Relaxed crystal structures

Ga7Ge2 (I4/mmm), relaxed in r2SCAN:
{"group": "I4/mmm", "cell": {"a": 4.304, "c": 19.375}, "sites": [["Ga", "2a", 0, 0, 0], ["Ga", "4e", 0, 0, 0.335], ["Ga", "8g", 0, 0.5, 0.082], ["Ge", "4d", 0, 0.5, 0.25]]}

Ga7Ge2 (P2/m), relaxed in r2SCAN:
{"group": "P2/m", "cell": {"a": 4.434, "b": 4.302, "c": 76.742, "beta": 88.29}, "sites": [["Ga", "2m", 0.072, 0, 0.0154], ["Ga", "2n", 0.4121, 0.5, 0.0154], ["Ga", "2m", 0.5621, 0, 0.0346], ["Ga", "2n", 0.9022, 0.5, 0.0346], ["Ga", "2n", 0.0462, 0.5, 0.0655], ["Ga", "2m", 0.3862, 0, 0.0655], ["Ga", "2n", 0.5362, 0.5, 0.0847], ["Ga", "2m", 0.8762, 0, 0.0847], ["Ga", "2m", 0.0199, 0, 0.1156], ["Ga", "2n", 0.3606, 0.5, 0.1156], ["Ga", "2m", 0.5098, 0, 0.1348], ["Ga", "2n", 0.8505, 0.5, 0.1348], ["Ga", "2n", -0.0067, 0.5, 0.1657], ["Ga", "2m", 0.3351, 0, 0.1657], ["Ga", "2n", 0.4832, 0.5, 0.185], ["Ga", "2m", 0.825, 0, 0.185], ["Ga", "2m", -0.0321, 0, 0.2159], ["Ga", "2n", 0.3107, 0.5, 0.216], ["Ga", "2m", 0.4577, 0, 0.2353], ["Ga", "2n", -0.199, 0.5, 0.2353], ["Ga", "2n", -0.0868, 0.5, 0.2669], ["Ga", "2m", 0.2729, 0, 0.2662], ["Ga", "2n", 0.4042, 0.5, 0.2858], ["Ga", "2m", -0.2461, 0, 0.2883], ["Ga", "2m", -0.0143, 0, 0.3184], ["Ga", "2n", 0.3329, 0.5, 0.318], ["Ga", "2m", 0.8286, 0, 0.355], ["Ga", "2n", -0.2116, 0.5, 0.3364], ["Ge", "2m", 0.3202, 0, 0.3701], ["Ge", "2n", 0.3095, 0.5, 0.3878], ["Ge", "2n", 0.801, 0.5, 0.4049], ["Ge", "2m", 0.7916, 0, 0.4224], ["Ge", "2m", 0.2829, 0, 0.4394], ["Ge", "2n", 0.2731, 0.5, 0.4569], ["Ge", "2n", 0.7642, 0.5, 0.4739], ["Ge", "2m", 0.7545, 0, 0.4915]]}

Ga7Ge2 (Pmma), relaxed in r2SCAN:
{"group": "Pmma", "cell": {"a": 3.963, "b": 3.968, "c": 87.363}, "sites": [["Ga", "2e", 0.25, 0, 0.0117], ["Ga", "2f", 0.75, 0.5, 0.0145], ["Ga", "2e", 0.75, 0, 0.0407], ["Ga", "2f", 0.25, 0.5, 0.0379], ["Ga", "2e", 0.25, 0, 0.0639], ["Ga", "2f", 0.75, 0.5, 0.0672], ["Ga", "2e", 0.75, 0, 0.0931], ["Ga", "2f", 0.25, 0.5, 0.0904], ["Ga", "2e", 0.25, 0, 0.1165], ["Ga", "2f", 0.75, 0.5, 0.1191], ["Ga", "2e", 0.75, 0, 0.1455], ["Ga", "2f", 0.25, 0.5, 0.1423], ["Ga", "2e", 0.25, 0, 0.1689], ["Ga", "2f", 0.75, 0.5, 0.1711], ["Ga", "2e", 0.75, 0, 0.1985], ["Ga", "2f", 0.25, 0.5, 0.1944], ["Ga", "2e", 0.25, 0, 0.2222], ["Ga", "2f", 0.75, 0.5, 0.2231], ["Ga", "2e", 0.75, 0, 0.2508], ["Ga", "2f", 0.25, 0.5, 0.2466], ["Ga", "2e", 0.25, 0, 0.2743], ["Ga", "2f", 0.75, 0.5, 0.2752], ["Ga", "2e", 0.75, 0, 0.3036], ["Ga", "2f", 0.25, 0.5, 0.2984], ["Ga", "2e", 0.25, 0, 0.3259], ["Ga", "2f", 0.75, 0.5, 0.3296], ["Ga", "2e", 0.75, 0, 0.3579], ["Ga", "2f", 0.25, 0.5, 0.3505], ["Ge", "2e", 0.25, 0, 0.3763], ["Ge", "2f", 0.25, 0.5, 0.3933], ["Ge", "2f", 0.75, 0.5, 0.4098], ["Ge", "2e", 0.75, 0, 0.4262], ["Ge", "2e", 0.25, 0, 0.4427], ["Ge", "2f", 0.25, 0.5, 0.459], ["Ge", "2f", 0.75, 0.5, 0.4754], ["Ge", "2e", 0.75, 0, 0.4918]]}

Ga7Ge2 (C2/m), relaxed in r2SCAN:
{"group": "C2/m", "cell": {"a": 7.446, "b": 4.296, "c": 92.034, "beta": 91.18}, "sites": [["Ga", "4i", 0.1571, 0, 0.0043], ["Ga", "4i", 0.6614, 0, 0.0209], ["Ga", "4i", 0.3514, 0, 0.0295], ["Ga", "4i", 0.8559, 0, 0.0461], ["Ga", "4i", 0.1701, 0, 0.0547], ["Ga", "4i", 0.6741, 0, 0.0713], ["Ga", "4i", 0.3643, 0, 0.0799], ["Ga", "4i", 0.8685, 0, 0.0965], ["Ga", "4i", 0.1826, 0, 0.1051], ["Ga", "4i", 0.6869, 0, 0.1218], ["Ga", "4i", 0.377, 0, 0.1303], ["Ga", "4i", 0.881, 0, 0.147], ["Ga", "4i", 0.1952, 0, 0.1555], ["Ga", "4i", 0.6996, 0, 0.1722], ["Ga", "4i", 0.3896, 0, 0.1807], ["Ga", "4i", 0.8939, 0, 0.1974], ["Ga", "4i", 0.2081, 0, 0.2059], ["Ga", "4i", 0.7121, 0, 0.2226], ["Ga", "4i", 0.4023, 0, 0.2311], ["Ga", "4i", 0.9047, 0, 0.2478], ["Ga", "4i", 0.2195, 0, 0.2561], ["Ga", "4i", 0.7264, 0, 0.273], ["Ga", "4i", 0.4144, 0, 0.2813], ["Ga", "4i", 0.9305, 0, 0.2981], ["Ga", "4i", 0.2485, 0, 0.3069], ["Ga", "4i", 0.7003, 0, 0.3216], ["Ga", "4i", 0.4037, 0, 0.3342], ["Ga", "4i", 0.8217, 0, 0.3476], ["Ge", "4i", 0.7948, 0, 0.3742], ["Ge", "4i", 0.4636, 0, 0.3822], ["Ge", "4i", 0.4763, 0, 0.409], ["Ge", "4i", 0.1449, 0, 0.417], ["Ge", "4i", 0.152, 0, 0.4438], ["Ge", "4i", 0.8207, 0, 0.4518], ["Ge", "4i", 0.8278, 0, 0.4786], ["Ge", "4i", 0.4965, 0, 0.4866]]}

Ga7Ge2 (P-1), relaxed in r2SCAN:
{"group": "P-1", "cell": {"a": 7.88, "b": 7.732, "c": 27.729, "alpha": 91.55, "beta": 86.82, "gamma": 118.84}, "sites": [["Ga", "2i", 0.9951, 0.1544, 0.012], ["Ga", "2i", 0.6606, 0.4886, 0.0148], ["Ga", "2i", 0.3265, 0.8185, 0.0133], ["Ga", "2i", 0.9835, 0.659, 0.0679], ["Ga", "2i", 0.6491, 0.9801, 0.0657], ["Ga", "2i", 0.3172, 0.3213, 0.0657], ["Ga", "2i", 0.9803, 0.3469, 0.0899], ["Ga", "2i", 0.6522, 0.6786, 0.0977], ["Ga", "2i", 0.323, 0.0174, 0.0934], ["Ga", "2i", 0.9856, 0.841, 0.1505], ["Ga", "2i", 0.641, 0.1812, 0.1452], ["Ga", "2i", 0.2962, 0.5089, 0.1447], ["Ga", "2i", 0.9508, 0.1438, 0.1669], ["Ga", "2i", 0.6195, 0.4812, 0.1781], ["Ga", "2i", 0.3084, 0.8252, 0.1741], ["Ga", "2i", 0.9468, 0.6535, 0.231], ["Ga", "2i", 0.6296, 0.9739, 0.225], ["Ga", "2i", 0.2714, 0.3069, 0.2209], ["Ga", "2i", 0.95, 0.3325, 0.2496], ["Ga", "2i", 0.6217, 0.6723, 0.2662], ["Ga", "2i", 0.2987, 0.0107, 0.257], ["Ga", "2i", 0.6147, 0.1681, 0.3028], ["Ga", "2i", 0.1273, 0.1963, 0.3078], ["Ga", "2i", 0.1445, 0.675, 0.3089], ["Ga", "2i", 0.9093, 0.8335, 0.327], ["Ga", "2i", 0.9181, 0.3435, 0.3461], ["Ga", "2i", 0.4868, 0.8203, 0.337], ["Ga", "2i", 0.4753, 0.3906, 0.3313], ["Ge", "2i", 0.9303, 0.8313, 0.419], ["Ge", "2i", 0.9287, 0.3257, 0.4323], ["Ge", "2i", 0.4385, 0.8302, 0.4262], ["Ge", "2i", 0.4402, 0.3438, 0.42], ["Ge", "2i", 0.2591, 0.0046, 0.4488], ["Ge", "2i", 0.2605, 0.4964, 0.4569], ["Ge", "2i", 0.7571, -0.0119, 0.4609], ["Ge", "2i", 0.7562, 0.5042, 0.4551]]}

Ga7Ge2 (C2/m), relaxed in r2SCAN:
{"group": "C2/m", "cell": {"a": 7.408, "b": 4.295, "c": 46.781, "beta": 90.49}, "sites": [["Ga", "4i", 0.1568, 0, 0.0085], ["Ga", "4i", 0.6587, 0, 0.0412], ["Ga", "4i", 0.3472, 0, 0.0582], ["Ga", "4i", 0.8491, 0, 0.0908], ["Ga", "4i", 0.1625, 0, 0.1077], ["Ga", "4i", 0.6661, 0, 0.1405], ["Ga", "4i", 0.3539, 0, 0.1572], ["Ga", "4i", 0.8529, 0, 0.1903], ["Ga", "4i", 0.1685, 0, 0.2068], ["Ga", "4i", 0.6569, 0, 0.2397], ["Ga", "4i", 0.3413, 0, 0.2572], ["Ga", "4i", 0.8992, 0, 0.2858], ["Ga", "4i", 0.1998, 0, 0.3113], ["Ga", "4i", 0.7923, 0, 0.3372], ["Ge", "4i", 0.8324, 0, 0.3893], ["Ge", "4i", 0.1668, 0, 0.4051], ["Ge", "4i", 0.1641, 0, 0.4579], ["Ge", "4i", 0.4987, 0, 0.4736]]}

Ga7Ge2 (C2/m), relaxed in r2SCAN:
{"group": "C2/m", "cell": {"a": 7.493, "b": 4.136, "c": 23.986, "beta": 90.61}, "sites": [["Ga", "4i", 0.1554, 0, 0.0162], ["Ga", "4i", 0.66, 0, 0.0831], ["Ga", "4i", 0.3517, 0, 0.1159], ["Ga", "4i", 0.8455, 0, 0.1832], ["Ga", "4i", 0.1572, 0, 0.2168], ["Ga", "4i", 0.6869, 0, 0.286], ["Ga", "4i", 0.37, 0, 0.3142], ["Ge", "4i", 0.3209, 0, 0.4166], ["Ge", "4i", -0.0078, 0, 0.4483]]}

Ga7Ge2 (Fmm2), relaxed in r2SCAN:
{"group": "Fmm2", "cell": {"a": 4.247, "b": 184.198, "c": 7.477}, "sites": [["Ge", "8c", 0, 0.0068, 0.985], ["Ge", "8c", 0, 0.0109, 0.3173], ["Ge", "8c", 0, 0.0243, 0.3165], ["Ge", "8c", 0, 0.0283, 0.6489], ["Ge", "8c", 0, 0.0417, 0.6484], ["Ge", "8c", 0, 0.0457, 0.9808], ["Ge", "8c", 0, 0.0591, 0.9745], ["Ge", "8c", 0, 0.0632, 0.3061], ["Ga", "8c", 0, 0.0765, 0.3593], ["Ga", "8c", 0, 0.0801, 0.6804], ["Ga", "8c", 0, 0.089, 0.1546], ["Ga", "8c", 0, 0.0934, 0.8424], ["Ga", "8c", 0, 0.102, 0.3515], ["Ga", "8c", 0, 0.1063, 0.6619], ["Ga", "8c", 0, 0.1148, 0.1596], ["Ga", "8c", 0, 0.119, 0.8487], ["Ga", "8c", 0, 0.1274, 0.3477], ["Ga", "8c", 0, 0.1317, 0.6585], ["Ga", "8c", 0, 0.1401, 0.1592], ["Ga", "8c", 0, 0.1444, 0.8477], ["Ga", "8c", 0, 0.1528, 0.3479], ["Ga", "8c", 0, 0.157, 0.6591], ["Ga", "8c", 0, 0.1655, 0.1584], ["Ga", "8c", 0, 0.1697, 0.8471], ["Ga", "8c", 0, 0.1782, 0.3471], ["Ga", "8c", 0, 0.1824, 0.6583], ["Ga", "8c", 0, 0.1909, 0.1581], ["Ga", "8c", 0, 0.1951, 0.8468], ["Ga", "8c", 0, 0.2035, 0.3468], ["Ga", "8c", 0, 0.2078, 0.658], ["Ga", "8c", 0, 0.2162, 0.1581], ["Ga", "8c", 0, 0.2204, 0.8468], ["Ga", "8c", 0, 0.2289, 0.3468], ["Ga", "8c", 0, 0.2331, 0.6581], ["Ga", "8c", 0, 0.2416, 0.158], ["Ga", "8c", 0, 0.2458, 0.8467]]}

Ga7Ge2 (C2/m), relaxed in r2SCAN:
{"group": "C2/m", "cell": {"a": 12.495, "b": 4.225, "c": 54.976, "beta": 89.94}, "sites": [["Ga", "4i", 0.2645, 0, 0.0147], ["Ga", "4i", 0.0388, 0, 0.0209], ["Ga", "4i", 0.661, 0, 0.0327], ["Ga", "4i", 0.4354, 0, 0.0389], ["Ga", "4i", 0.9644, 0, 0.0682], ["Ga", "4i", 0.7389, 0, 0.0744], ["Ga", "4i", 0.3611, 0, 0.0862], ["Ga", "4i", 0.1353, 0, 0.0924], ["Ga", "4i", 0.6646, 0, 0.1217], ["Ga", "4i", 0.4387, 0, 0.128], ["Ga", "4i", 0.0611, 0, 0.1397], ["Ga", "4i", 0.8354, 0, 0.146], ["Ga", "4i", 0.3644, 0, 0.1753], ["Ga", "4i", 0.1391, 0, 0.1815], ["Ga", "4i", 0.761, 0, 0.1934], ["Ga", "4i", 0.5355, 0, 0.1994], ["Ga", "4i", 0.0648, 0, 0.2288], ["Ga", "4i", 0.8394, 0, 0.2351], ["Ga", "4i", 0.4612, 0, 0.2467], ["Ga", "4i", 0.2357, 0, 0.2529], ["Ga", "4i", 0.7637, 0, 0.2824], ["Ga", "4i", 0.5375, 0, 0.2885], ["Ga", "4i", 0.1596, 0, 0.2999], ["Ga", "4i", 0.9341, 0, 0.3069], ["Ga", "4i", 0.478, 0, 0.3364], ["Ga", "4i", 0.2494, 0, 0.3403], ["Ga", "4i", 0.8611, 0, 0.3531], ["Ga", "4i", 0.6443, 0, 0.3629], ["Ge", "4i", 0.1339, 0, 0.3873], ["Ge", "4i", 0.9417, 0, 0.3941], ["Ge", "4i", 0.409, 0, 0.4173], ["Ge", "4i", 0.2219, 0, 0.4267], ["Ge", "4i", 0.6828, 0, 0.449], ["Ge", "4i", 0.4948, 0, 0.4574], ["Ge", "4i", 0.9569, 0, 0.48], ["Ge", "4i", 0.7691, 0, 0.4888]]}

Ga7Ge2 (Cmce), relaxed in r2SCAN:
{"group": "Cmce", "cell": {"a": 14.703, "b": 7.361, "c": 13.027}, "sites": [["Ga", "8f", 0, 0.1505, 0.1981], ["Ga", "8f", 0, 0.1537, 0.5386], ["Ga", "8f", 0, 0.1687, 0.8671], ["Ga", "16g", 0.162, 0.1548, 0.9646], ["Ga", "16g", 0.1626, 0.1525, 0.3013], ["Ge", "16g", 0.1725, 0.1689, 0.6336]]}

Ga7Ge2 (Pmna), relaxed in r2SCAN:
{"group": "Pmna", "cell": {"a": 4.258, "b": 70.328, "c": 4.838}, "sites": [["Ga", "4h", 0, 0.0169, 0.0813], ["Ga", "4h", 0, 0.0374, 0.5813], ["Ga", "4h", 0, 0.0712, 0.4187], ["Ga", "4h", 0, 0.0918, 0.9188], ["Ga", "4h", 0, 0.1255, 0.0814], ["Ga", "4h", 0, 0.1461, 0.5813], ["Ga", "4h", 0, 0.1799, 0.4185], ["Ga", "4h", 0, 0.2004, 0.9186], ["Ga", "4h", 0, 0.2341, 0.0814], ["Ga", "4h", 0, 0.2546, 0.5817], ["Ga", "4h", 0, 0.2884, 0.4184], ["Ga", "4h", 0, 0.3089, 0.9176], ["Ga", "4h", 0, 0.3425, 0.0875], ["Ga", "4h", 0, 0.3628, 0.5959], ["Ge", "4h", 0, 0.3947, 0.3816], ["Ge", "4h", 0, 0.425, 0.625], ["Ge", "4h", 0, 0.455, 0.3743], ["Ge", "4h", 0, 0.485, 0.6262]]}

Ga7Ge2 (C2/m), relaxed in r2SCAN:
{"group": "C2/m", "cell": {"a": 12.437, "b": 4.24, "c": 27.495, "beta": 89.75}, "sites": [["Ga", "4i", 0.3114, 0, 0.0118], ["Ga", "4i", 0.0858, 0, 0.024], ["Ga", "4i", 0.6144, 0, 0.0826], ["Ga", "4i", 0.3887, 0, 0.0954], ["Ga", "4i", 0.0109, 0, 0.1185], ["Ga", "4i", 0.7855, 0, 0.1309], ["Ga", "4i", 0.3126, 0, 0.1899], ["Ga", "4i", 0.0866, 0, 0.2021], ["Ga", "4i", 0.7091, 0, 0.2249], ["Ga", "4i", 0.4836, 0, 0.2388], ["Ga", "4i", 0.0263, 0, 0.2978], ["Ga", "4i", 0.7981, 0, 0.3057], ["Ga", "4i", 0.4099, 0, 0.331], ["Ga", "4i", 0.1928, 0, 0.3505], ["Ge", "4i", 0.6826, 0, 0.3991], ["Ge", "4i", 0.4898, 0, 0.4133], ["Ge", "4i", 0.958, 0, 0.4598], ["Ge", "4i", 0.7698, 0, 0.4779]]}

Ga7Ge2 (P-1), relaxed in r2SCAN:
{"group": "P-1", "cell": {"a": 6.505, "b": 6.435, "c": 34.724, "alpha": 87.35, "beta": 92.69, "gamma": 89.98}, "sites": [["Ga", "2i", 0.1744, 0.4139, 0.0202], ["Ga", "2i", 0.0859, 0.8259, 0.0202], ["Ga", "2i", 0.6744, 0.9138, 0.0202], ["Ga", "2i", 0.5859, 0.3258, 0.0202], ["Ga", "2i", 0.1916, 0.8966, 0.0883], ["Ga", "2i", 0.1029, 0.3094, 0.0883], ["Ga", "2i", 0.6916, 0.3965, 0.0883], ["Ga", "2i", 0.6029, 0.8094, 0.0883], ["Ga", "2i", 0.4512, 0.137, 0.1287], ["Ga", "2i", 0.8637, 0.0486, 0.1287], ["Ga", "2i", 0.9513, 0.637, 0.1287], ["Ga", "2i", 0.3636, 0.5485, 0.1287], ["Ga", "2i", 0.9675, 0.1195, 0.1969], ["Ga", "2i", 0.3818, 0.0317, 0.1969], ["Ga", "2i", 0.4688, 0.6204, 0.1968], ["Ga", "2i", 0.8804, 0.5309, 0.1968], ["Ga", "2i", 0.2301, 0.3596, 0.2366], ["Ga", "2i", 0.1382, 0.7726, 0.2366], ["Ga", "2i", 0.7278, 0.859, 0.2375], ["Ga", "2i", 0.6411, 0.2727, 0.2375], ["Ga", "2i", 0.2516, 0.837, 0.3044], ["Ga", "2i", 0.1509, 0.2611, 0.3044], ["Ga", "2i", 0.7461, 0.3398, 0.3059], ["Ga", "2i", 0.6572, 0.7576, 0.3059], ["Ga", "2i", 0.4893, 0.0912, 0.3438], ["Ga", "2i", 0.933, 0.9872, 0.3439], ["Ga", "2i", 0.0097, 0.5858, 0.346], ["Ga", "2i", 0.4134, 0.4915, 0.346], ["Ge", "2i", 0.5506, 0.9622, 0.4112], ["Ge", "2i", 0.5514, 0.5845, 0.4103], ["Ge", "2i", 0.9048, 0.0824, 0.4112], ["Ge", "2i", 0.9036, 0.4605, 0.4103], ["Ge", "2i", 0.0708, 0.9429, 0.4705], ["Ge", "2i", 0.0691, 0.5696, 0.4702], ["Ge", "2i", 0.4145, 0.0719, 0.4706], ["Ge", "2i", 0.416, 0.4454, 0.4702]]}

Ga7Ge2 (Amm2), relaxed in r2SCAN:
{"group": "Amm2", "cell": {"a": 4.072, "b": 11.346, "c": 8.359}, "sites": [["Ga", "2a", 0, 0, 0], ["Ga", "4d", 0, 0.19, 0.1776], ["Ga", "4e", 0.5, 0.1423, 0.9555], ["Ga", "4e", 0.5, 0.1796, 0.6618], ["Ge", "2a", 0, 0, 0.3335], ["Ge", "2b", 0.5, 0, 0.4995]]}
